Relaxed structures from a DFT study of the MnP-type NiSi(010) / 7 atomic planes of Ta-terminated rock-salt TaN(111) / MnP-type NiSi(010) junction

They can include metastable forms and reference structures, such as a clean host or a free molecule. Learned potentials proposed many of the starting structures, and made any amorphous part.

The stack (30 N, 84 Ni, 84 Si and 40 Ta atoms), relaxed in r2SCAN under constraints:
238
Lattice="5.5084 0 0 0 15.4037 0 0 0 46" pbc="T T F"
Si 3.804 1.019 6.5
Ni 1.617 1.894 6.5
Si 0.114 3.586 6.5
Ni 2.301 4.461 6.5
Si 3.804 6.153 6.5
Ni 1.617 7.028 6.5
Si 0.114 8.721 6.5
Ni 2.301 9.596 6.5
Si 3.804 11.288 6.5
Ni 1.617 12.163 6.5
Si 0.114 13.855 6.5
Ni 2.301 14.73 6.5
Si 1.049 0.283 8.179
Ni 5.055 1.975 8.179
Si 2.868 2.85 8.179
Ni 4.371 4.542 8.179
Si 1.049 5.417 8.179
Ni 5.055 7.11 8.179
Si 2.868 7.985 8.179
Ni 4.371 9.677 8.179
Si 1.049 10.552 8.179
Ni 5.055 12.244 8.179
Si 2.868 13.119 8.179
Ni 4.371 14.811 8.179
Si 3.804 1.019 9.857
Ni 1.617 1.894 9.857
Si 0.114 3.586 9.857
Ni 2.301 4.461 9.857
Si 3.804 6.153 9.857
Ni 1.617 7.028 9.857
Si 0.114 8.721 9.857
Ni 2.301 9.596 9.857
Si 3.804 11.288 9.857
Ni 1.617 12.163 9.857
Si 0.114 13.855 9.857
Ni 2.301 14.73 9.857
Si 2.883 2.785 11.516
Ni 4.352 4.505 11.485
Si 1.002 5.385 11.472
Ni 5.061 7.125 11.508
Si 2.923 8.019 11.453
Ni 4.367 9.741 11.488
Si 1.028 10.618 11.513
Si 1.072 0.229 11.581
Ni 5.059 1.931 11.559
Ni 5.029 12.283 11.59
Si 2.837 13.128 11.595
Ni 4.389 14.797 11.605
Ni 1.613 7.047 13.005
Ni 2.302 4.42 13.093
Si 3.747 6.112 13.084
Si 0.123 8.795 13.115
Ni 2.304 9.621 13.097
Ni 1.617 1.858 13.202
Si 0.125 3.581 13.175
Si 3.84 0.967 13.319
Si 3.82 11.28 13.296
Ni 1.631 12.16 13.329
Ni 2.296 14.7 13.332
Si 0.076 13.827 13.379
Ni 5.075 7.147 14.521
Si 1.078 5.538 14.706
Si 2.83 7.944 14.67
Si 2.892 2.913 14.755
Ni 4.444 4.647 14.779
Ni 5.078 2.065 14.922
Ni 4.385 9.587 14.888
Si 1.052 10.366 14.886
Si 1.058 0.343 14.993
Ni 5.029 12.117 15.05
Ni 4.444 14.809 15.141
Si 2.844 13.078 15.151
Ni 1.601 2.054 16.539
Si 2.602 5.546 16.528
Si 0.606 7.56 16.513
Ni 2.204 9.232 16.508
Si 0.373 3.946 16.59
Ni 3.888 7.412 16.599
Si 3.711 10.981 16.602
Ni 1.548 11.744 16.613
Si 0.363 13.637 16.644
Ni 2.343 14.885 16.626
Si 3.842 1.172 16.656
Ni 3.672 3.502 16.798
Ta 4.697 5.642 18.477
Ta 4.849 8.929 18.462
Ta 2.13 7.307 18.594
Ta 4.955 11.965 18.624
Ta 4.804 14.957 18.572
Ta 4.962 2.527 18.724
Ta 2.032 4.144 18.688
Ta 2.196 1.06 18.826
Ta 2.191 10.443 18.781
Ta 2.179 13.443 18.774
N 0.985 5.772 19.622
N 1.067 8.832 19.735
N 4.172 7.326 19.845
N 1.104 14.945 19.857
N 1.176 2.605 19.99
N 4.191 4.141 19.985
N 4.13 10.402 19.971
N 1.129 11.895 19.951
N 4.181 13.462 20.03
N 4.176 1.079 20.081
Ta 3.046 5.736 20.993
Ta 3.019 8.777 20.98
Ta 3.087 2.672 21.063
Ta 0.492 7.27 21.125
Ta 3.081 11.947 21.087
Ta 0.578 4.299 21.177
Ta 3.055 14.974 21.156
Ta 0.517 10.285 21.272
Ta 0.556 13.445 21.324
Ta 0.556 1.024 21.358
N 4.836 8.78 22.242
N 4.853 5.708 22.271
N 4.987 2.685 22.359
N 4.928 11.876 22.388
N 4.863 14.959 22.393
N 2.413 4.152 22.499
N 2.538 7.281 22.465
N 2.472 10.363 22.47
N 2.548 1.127 22.587
N 2.565 13.46 22.616
Ta 1.336 5.812 23.501
Ta 1.337 8.794 23.535
Ta 1.375 11.955 23.587
Ta 1.314 2.536 23.68
Ta 4.346 7.266 23.702
Ta 1.4 14.969 23.734
Ta 4.313 4.164 23.795
Ta 4.32 10.293 23.771
Ta 4.355 1.1 23.866
Ta 4.382 13.463 23.879
N 3.225 5.757 24.778
N 3.219 8.778 24.828
N 3.21 2.695 24.873
N 0.716 4.231 24.867
N 0.764 10.345 24.907
N 3.27 11.838 24.887
N 0.788 7.294 25.002
N 3.229 14.914 25.013
N 0.825 13.407 25.124
N 0.907 1.064 25.236
Ta 5.204 5.776 26.032
Ta 2.439 4.309 26.134
Ta 5.222 8.796 26.085
Ta 5.21 11.797 26.077
Ta 5.368 2.692 26.17
Ta 2.446 10.275 26.234
Ta 2.597 7.282 26.286
Ta 5.27 14.933 26.265
Ta 2.704 1.194 26.381
Ta 2.552 13.31 26.396
Ni 3.729 3.334 28.061
Si 3.56 5.664 28.202
Ni 5.058 7.355 28.232
Si 1.53 8.602 28.214
Ni 0.345 10.496 28.246
Si 4.799 1.29 28.33
Si 1.52 2.891 28.268
Ni 0.292 4.782 28.319
Si 3.691 11.259 28.256
Si 1.287 14.68 28.345
Ni 3.513 14.827 28.26
Ni 5.197 13.008 28.351
Ni 2.958 7.431 29.717
Si 4.558 9.162 29.708
Ni 2.373 10.123 29.808
Ni 2.323 4.772 29.937
Si 0.836 6.493 29.865
Si 0.841 11.874 29.973
Ni 3.016 12.653 29.971
Ni 2.958 2.19 30.08
Si 4.509 3.924 30.103
Si 0.816 1.299 30.152
Si 4.571 14.297 30.189
Ni 2.327 15.093 30.338
Si 3.562 5.87 31.54
Ni 5.106 7.54 31.527
Si 1.818 8.413 31.48
Ni 0.263 10.08 31.53
Si 3.583 10.96 31.563
Si 1.768 3.256 31.684
Ni 0.277 4.979 31.657
Si 1.771 13.445 31.744
Si 3.655 0.725 31.774
Ni 5.1 2.416 31.766
Ni 5.098 12.619 31.762
Ni 0.281 15.193 31.854
Si 4.52 4.051 33.343
Ni 2.344 4.906 33.3
Si 0.823 6.608 33.278
Ni 3.014 7.443 33.254
Si 4.566 9.112 33.264
Ni 2.374 9.957 33.268
Si 0.866 11.622 33.346
Si 0.893 1.452 33.387
Ni 3.051 2.331 33.374
Ni 3.036 12.5 33.37
Si 4.48 14.222 33.406
Ni 2.342 15.115 33.351
Si 3.6 0.684 35.002
Ni 5.103 2.376 35.002
Si 1.782 3.251 35.002
Ni 0.279 4.943 35.002
Si 3.6 5.818 35.002
Ni 5.103 7.511 35.002
Si 1.782 8.386 35.002
Ni 0.279 10.078 35.002
Si 3.6 10.953 35.002
Ni 5.103 12.645 35.002
Si 1.782 13.52 35.002
Ni 0.279 15.212 35.002
Si 0.846 1.42 36.681
Ni 3.033 2.295 36.681
Si 4.536 3.987 36.681
Ni 2.349 4.862 36.681
Si 0.846 6.554 36.681
Ni 3.033 7.429 36.681
Si 4.536 9.122 36.681
Ni 2.349 9.997 36.681
Si 0.846 11.689 36.681
Ni 3.033 12.564 36.681
Si 4.536 14.256 36.681
Ni 2.349 15.131 36.681
Si 3.6 0.684 38.359
Ni 5.103 2.376 38.359
Si 1.782 3.251 38.359
Ni 0.279 4.943 38.359
Si 3.6 5.818 38.359
Ni 5.103 7.511 38.359
Si 1.782 8.386 38.359
Ni 0.279 10.078 38.359
Si 3.6 10.953 38.359
Ni 5.103 12.645 38.359
Si 1.782 13.52 38.359
Ni 0.279 15.212 38.359

One of the parted halves (30 N, 43 Ni, 43 Si and 40 Ta atoms), relaxed in r2SCAN with the first 36 atoms held:
156
Lattice="5.5084 0 0 0 15.4037 0 0 0 46" pbc="T T F"
Si 4.936 1.612 6.5
Ni 2.749 2.487 6.5
Si 1.246 4.179 6.5
Ni 3.433 5.055 6.5
Si 4.936 6.747 6.5
Ni 2.749 7.622 6.5
Si 1.246 9.314 6.5
Ni 3.433 10.189 6.5
Si 4.936 11.881 6.5
Ni 2.749 12.756 6.5
Si 1.246 14.449 6.5
Ni 3.433 15.324 6.5
Ni 5.503 0.001 8.179
Si 2.182 0.876 8.179
Ni 0.678 2.568 8.179
Si 4 3.443 8.179
Ni 5.503 5.136 8.179
Si 2.182 6.011 8.179
Ni 0.678 7.703 8.179
Si 4 8.578 8.179
Ni 5.503 10.27 8.179
Si 2.182 11.145 8.179
Ni 0.678 12.838 8.179
Si 4 13.713 8.179
Si 4.936 1.612 9.857
Ni 2.749 2.487 9.857
Si 1.246 4.179 9.857
Ni 3.433 5.055 9.857
Si 4.936 6.747 9.857
Ni 2.749 7.622 9.857
Si 1.246 9.314 9.857
Ni 3.433 10.189 9.857
Si 4.936 11.881 9.857
Ni 2.749 12.756 9.857
Si 1.246 14.449 9.857
Ni 3.433 15.324 9.857
Si 4 3.397 11.542
Ni 5.502 5.115 11.545
Si 2.166 5.972 11.52
Ni 0.695 7.691 11.52
Si 4.045 8.576 11.495
Ni 5.502 10.295 11.519
Si 2.155 11.185 11.492
Ni 0.671 12.88 11.513
Si 3.995 13.746 11.524
Ni 0 0.019 11.563
Si 2.193 0.862 11.556
Ni 0.671 2.556 11.565
Ni 2.773 7.625 13.123
Ni 3.437 10.253 13.114
Ni 2.732 2.436 13.25
Ni 3.46 4.988 13.173
Si 1.289 9.33 13.154
Si 4.934 11.965 13.192
Ni 2.731 12.791 13.179
Si 4.962 1.574 13.3
Si 1.209 4.134 13.282
Si 4.962 6.719 13.252
Si 1.209 14.437 13.268
Ni 3.417 15.305 13.27
Si 2.203 6.042 14.664
Si 4.03 8.672 14.677
Ni 5.499 10.346 14.681
Si 4.003 3.406 14.839
Ni 0.766 7.796 14.848
Si 2.186 11.157 14.79
Si 2.173 0.804 14.989
Ni 0.653 2.536 15.027
Ni 0.036 5.188 15.004
Ni 0.59 12.828 14.986
Si 3.949 13.641 14.964
Ni 0.013 15.35 14.981
Ni 2.622 12.629 16.523
Ni 2.701 2.354 16.571
Si 4.641 11.707 16.621
Ni 3.456 15.193 16.636
Si 3.917 5.674 16.668
Si 2.213 8.734 16.692
Si 1.255 14.371 16.732
Si 5.097 1.346 16.836
Si 1.356 4.111 16.798
Ni 1.845 6.331 16.83
Ni 4.403 9.371 16.793
Ni 1.143 10.678 16.799
Si 5.397 7.427 16.906
Ni 4.732 3.628 16.961
Ta 3.36 7.514 18.726
Ta 3.227 10.652 18.682
Ta 3.071 4.37 18.812
Ta 0.538 12.172 18.832
Ta 3.241 13.635 18.792
Ta 3.235 1.319 18.852
Ta 0.487 9.064 18.926
Ta 0.322 15.194 18.92
Ta 0.467 2.764 19.005
Ta 0.318 5.854 18.965
N 1.51 7.516 19.95
N 1.549 10.65 20.017
N 1.525 13.667 20.05
N 1.501 1.215 20.07
N 3.967 9.051 20.109
N 4.024 12.112 20.124
N 3.891 2.841 20.195
N 1.39 4.38 20.173
N 3.888 5.918 20.165
N 3.967 15.176 20.204
Ta 4.958 4.376 21.208
Ta 5.041 7.446 21.236
Ta 5.077 10.529 21.166
Ta 5.082 13.64 21.247
Ta 5.053 1.318 21.305
Ta 1.997 6.032 21.425
Ta 2.062 9.077 21.417
Ta 2.021 2.785 21.506
Ta 2.082 12.121 21.499
Ta 2.061 15.163 21.51
N 3.244 1.301 22.548
N 3.217 7.501 22.493
N 3.271 10.565 22.477
N 3.28 13.63 22.507
N 3.103 4.416 22.556
N 0.055 2.895 22.722
N 0.086 5.884 22.684
N 0.108 9.002 22.667
N 0.12 12.077 22.673
N 0.095 15.173 22.733
Ta 1.206 1.329 23.817
Ta 1.23 7.454 23.779
Ta 1.237 10.536 23.779
Ta 1.222 13.628 23.821
Ta 1.216 4.373 23.851
Ta 3.744 2.856 24.038
Ta 3.748 5.953 24.006
Ta 3.769 9.032 23.991
Ta 3.782 12.092 24.004
Ta 3.766 15.166 24.042
N 4.927 7.489 25.019
N 4.949 10.554 25.014
N 4.94 13.622 25.05
N 4.917 1.31 25.062
N 4.878 4.409 25.07
N 1.789 5.936 25.219
N 1.802 8.996 25.19
N 1.808 12.076 25.21
N 1.775 15.191 25.228
N 1.778 2.849 25.262
Ta 2.843 7.479 26.241
Ta 2.844 13.632 26.244
Ta 2.816 1.315 26.276
Ta 2.833 4.41 26.271
Ta 2.827 10.547 26.252
Ta 5.47 2.857 26.425
Ta 5.485 5.956 26.399
Ta 0.002 9.028 26.388
Ta 5.501 12.08 26.408
Ta 5.5 15.167 26.427

One of the parted halves (42 Ni and 42 Si atoms), relaxed in r2SCAN with the first 36 atoms held:
84
Lattice="5.5084 0 0 0 15.4037 0 0 0 46" pbc="T T F"
Si 4.01 0.533 35.362
Ni 0.005 2.226 35.362
Si 2.192 3.101 35.362
Ni 0.689 4.793 35.362
Si 4.01 5.668 35.362
Ni 0.005 7.36 35.362
Si 2.192 8.235 35.362
Ni 0.689 9.928 35.362
Si 4.01 10.803 35.362
Ni 0.005 12.495 35.362
Si 2.192 13.37 35.362
Ni 0.689 15.062 35.362
Si 1.256 1.269 37.041
Ni 3.443 2.144 37.041
Si 4.946 3.837 37.041
Ni 2.759 4.712 37.041
Si 1.256 6.404 37.041
Ni 3.443 7.279 37.041
Si 4.946 8.971 37.041
Ni 2.759 9.846 37.041
Si 1.256 11.539 37.041
Ni 3.443 12.414 37.041
Si 4.946 14.106 37.041
Ni 2.759 14.981 37.041
Si 4.01 0.533 38.719
Ni 0.005 2.226 38.719
Si 2.192 3.101 38.719
Ni 0.689 4.793 38.719
Si 4.01 5.668 38.719
Ni 0.005 7.36 38.719
Si 2.192 8.235 38.719
Ni 0.689 9.928 38.719
Si 4.01 10.803 38.719
Ni 0.005 12.495 38.719
Si 2.192 13.37 38.719
Ni 0.689 15.062 38.719
Si 4.083 0.51 28.728
Si 2.12 3.073 28.724
Si 4.087 5.64 28.729
Si 2.116 8.21 28.727
Si 4.084 10.776 28.727
Si 2.115 13.344 28.73
Ni 0.005 2.249 28.798
Ni 0.691 4.814 28.799
Ni 0.004 7.383 28.8
Ni 0.689 9.95 28.798
Ni 0.004 12.517 28.8
Ni 0.689 15.086 28.799
Si 1.256 1.254 30.34
Si 4.948 3.818 30.341
Si 1.257 6.385 30.339
Si 4.946 8.954 30.34
Si 1.256 11.519 30.34
Si 4.945 14.089 30.339
Ni 3.432 2.146 30.354
Ni 2.771 4.712 30.352
Ni 3.431 7.279 30.351
Ni 2.77 9.846 30.354
Ni 3.432 12.414 30.352
Ni 2.769 14.982 30.353
Si 4.02 0.529 32.007
Ni 0.004 2.226 32.041
Si 2.182 3.096 32.009
Ni 0.691 4.793 32.041
Si 4.02 5.663 32.008
Ni 0.004 7.359 32.04
Si 2.182 8.229 32.008
Ni 0.69 9.927 32.041
Si 4.02 10.798 32.008
Ni 0.005 12.494 32.041
Si 2.182 13.365 32.008
Ni 0.69 15.062 32.039
Si 1.266 1.27 33.698
Ni 3.441 2.135 33.688
Si 4.936 3.836 33.698
Ni 2.762 4.703 33.688
Si 1.266 6.405 33.698
Ni 3.441 7.27 33.687
Si 4.936 8.97 33.698
Ni 2.762 9.837 33.687
Si 1.267 11.539 33.698
Ni 3.442 12.405 33.687
Si 4.937 14.106 33.697
Ni 2.761 14.972 33.686
